Relaxed surfaces of Li4Ta3TeO12 (P1)

Miller indices refer to the conventional cell with roughly a = 5.2 Å, b = 5.5 Å, c = 7.5 Å, alpha = 85.0°, beta = 89.9°, gamma = 90.0°. A slab's termination, or an adsorbate's site, needn't be the most stable one. Unless it was free, the lattice is the bulk crystal's, which may come from another functional.

A (001) slab (8 Li, 24 O, 6 Ta and 2 Te atoms), relaxed in r2SCAN with the first 14 atoms held:
40
Lattice="5.1515 0 0 0.0034 5.4906 0 0 0 28.8764" pbc="T T F"
Ta 2.585 0.074 11.799
Ta 5.152 2.823 11.836
O 4.214 1.005 12.178
O 3.509 3.74 12.172
O 1.902 0.044 13.611
O 0.643 2.788 13.635
Li 0.002 0.64 13.921
Li 2.56 3.32 13.902
O 3.577 1.969 14.956
O 4.222 4.697 14.975
Te 2.588 0.36 15.558
Ta 5.152 3.109 15.599
O 0.886 1.312 15.958
O 1.675 4.014 15.961
O 3.728 1.33 7.513
O 4.36 4.077 7.696
Te 2.642 5.157 7.914
Ta 5.101 2.401 8.287
O 1.066 0.812 8.512
O 1.607 3.449 8.557
Li 0.049 5.034 9.573
O 3.195 5.23 9.818
O 4.42 2.533 9.991
Li 2.53 3.026 10.202
O 1.597 1.627 11.332
O 1.007 4.344 11.271
O 3.242 0.374 17.313
O 4.484 3.122 17.348
Li 5.146 0.983 17.77
Li 2.57 3.715 17.791
O 1.536 2.265 18.724
O 0.997 5.011 18.72
Ta 2.534 0.769 19.383
Ta 5.132 3.515 19.364
O 4.217 1.663 19.647
O 3.454 4.421 19.637
O 1.939 0.665 21.107
O 0.571 3.404 21.099
Li 0.284 1.521 21.249
Li 2.218 4.259 21.249
